Relaxed structures: P212121 KAs(001) on P42/mnm FeF2(001)

1 cell of KAs(001) on 2 of FeF2(001), with [100] along [110]; the film is strained by +2.0% and −1.5% in the plane and −0.2% along its normal. The learned potential PET-MAD placed the film on the substrate, for up to three pairs of terminations. DFT then relaxed up to 6 Å on each side of the interface, with the rest of the substrate held and the rest of the film rigid, and the same atoms of each slab alone.

The interface (16 As, 56 F, 28 Fe and 16 K atoms), relaxed in r2SCAN+rVV10:
116
Lattice="4.6183 4.6183 0 -4.6183 4.6183 0 0 0 57.6" pbc="T T F"
F -3.61 3.615 6.672
F 1.008 3.615 6.672
F -1.007 5.621 6.671
F 3.611 5.621 6.671
Fe -2.307 2.31 6.888
Fe -2.307 6.928 6.888
Fe 0 0.001 8.166
Fe 0 4.619 8.166
F 1.37 1.374 8.364
F -1.369 3.243 8.365
F 1.37 5.992 8.364
F -1.369 7.861 8.365
F -0.905 0.908 9.853
Fe -2.31 2.31 9.928
Fe 2.308 2.31 9.928
F -3.709 3.716 9.852
F 0.909 3.716 9.852
F -0.905 5.527 9.853
Fe 0 0 11.45
F 1.391 1.391 11.45
F -1.391 3.227 11.45
F 3.227 3.227 11.45
Fe 0 4.618 11.45
F 1.391 6.01 11.45
F -0.918 0.918 13.115
Fe -2.309 2.309 13.115
Fe 2.309 2.309 13.115
F -3.7 3.7 13.115
F 0.918 3.7 13.115
F -0.918 5.536 13.115
Fe 0 0 14.78
F 1.391 1.391 14.78
F -1.391 3.227 14.78
F 3.227 3.227 14.78
Fe 0 4.618 14.78
F 1.391 6.01 14.78
F -0.918 0.918 16.446
Fe -2.309 2.309 16.446
Fe 2.309 2.309 16.446
F -3.7 3.7 16.446
F 0.918 3.7 16.446
F -0.918 5.536 16.446
Fe 0 0 18.111
F 1.391 1.391 18.111
F -1.391 3.227 18.111
F 3.227 3.227 18.111
Fe 0 4.618 18.111
F 1.391 6.01 18.111
F -0.918 0.918 19.776
Fe -2.309 2.309 19.776
Fe 2.309 2.309 19.776
F -3.7 3.7 19.776
F 0.918 3.7 19.776
F -0.918 5.536 19.776
Fe 0 0 21.441
F 1.391 1.391 21.441
F -1.391 3.227 21.441
F 3.227 3.227 21.441
Fe 0 4.618 21.441
F 1.391 6.01 21.441
F -0.918 0.918 23.107
Fe -2.309 2.309 23.107
Fe 2.309 2.309 23.107
F -3.7 3.7 23.107
F 0.918 3.7 23.107
F -0.918 5.536 23.107
F 1.325 1.411 24.691
F 3.216 3.29 24.674
Fe -0.013 0.02 24.758
F -1.405 3.176 24.819
Fe -0.008 4.58 24.781
F 1.404 5.966 24.779
Fe 2.25 2.407 26.236
F -1.034 5.584 26.247
F 0.89 3.706 26.434
F 0.824 8.212 26.356
F 3.625 5.464 26.522
Fe 2.239 6.861 26.512
F -3.141 5.808 27.755
F -1.281 7.63 28.033
F -1.546 3.43 28.089
Fe 0.031 9.087 28.09
F 0.84 5.882 28.158
Fe -1.105 5.405 28.327
K 1.054 3.404 29.048
K 1.792 6.77 30.233
As 0.331 0.579 30.422
As -1.747 5.104 30.848
As 3.346 4.334 32
K 0.317 3.003 32.553
As -1.005 6.606 32.633
K -3.201 4.283 33.754
K 1.897 5.226 34.731
As -0.526 3.013 35.891
K -1.279 6.25 36.242
As -2.82 3.125 36.829
As 1.198 3.711 37.572
K -0.281 0.632 38.164
As 1.119 6.019 38.513
K -1.311 3.819 39.676
K 2.571 3.086 40.498
As 0.373 0.675 41.654
K 1.132 6.681 42.008
As -1.952 5.189 42.596
As 3.266 4.612 43.344
K 0.136 3.061 43.928
As -1.262 6.925 44.275
K -3.451 4.492 45.441
K 1.886 5.164 46.28
As -0.508 2.997 47.449
K -1.316 6.217 47.783
As -2.847 3.09 48.304
As 1.159 3.667 49.189
K 4.154 5.079 49.633
As 1.112 6.051 50.018
K -1.387 4.036 51.073

The strained slab of P212121 KAs(001) alone (16 As and 16 K atoms), relaxed in r2SCAN+rVV10:
32
Lattice="4.6183 4.6183 0 -4.6183 4.6183 0 0 0 35.84" pbc="T T F"
K 2.368 3.092 6.963
As 0.4 0.59 7.976
K 1.362 6.774 8.371
As -1.83 5.146 8.791
As 3.355 4.539 9.695
K 0.228 3.012 10.246
As -1.162 6.81 10.544
K -3.327 4.417 11.706
K 1.925 5.167 12.563
As -0.498 2.954 13.722
K -1.251 6.191 14.074
As -2.791 3.066 14.66
As 1.227 3.652 15.403
K -0.252 0.573 15.996
As 1.148 5.96 16.345
K -1.283 3.76 17.507
K 2.599 3.027 18.329
As 0.402 0.616 19.486
K 1.161 6.622 19.839
As -1.923 5.13 20.427
As 3.295 4.553 21.175
K 0.165 3.002 21.759
As -1.233 6.866 22.106
K -3.422 4.433 23.272
K 1.914 5.105 24.112
As -0.48 2.938 25.281
K -1.288 6.158 25.614
As -2.818 3.031 26.135
As 1.187 3.608 27.02
K 4.182 5.02 27.465
As 1.141 5.992 27.85
K -1.358 3.977 28.905
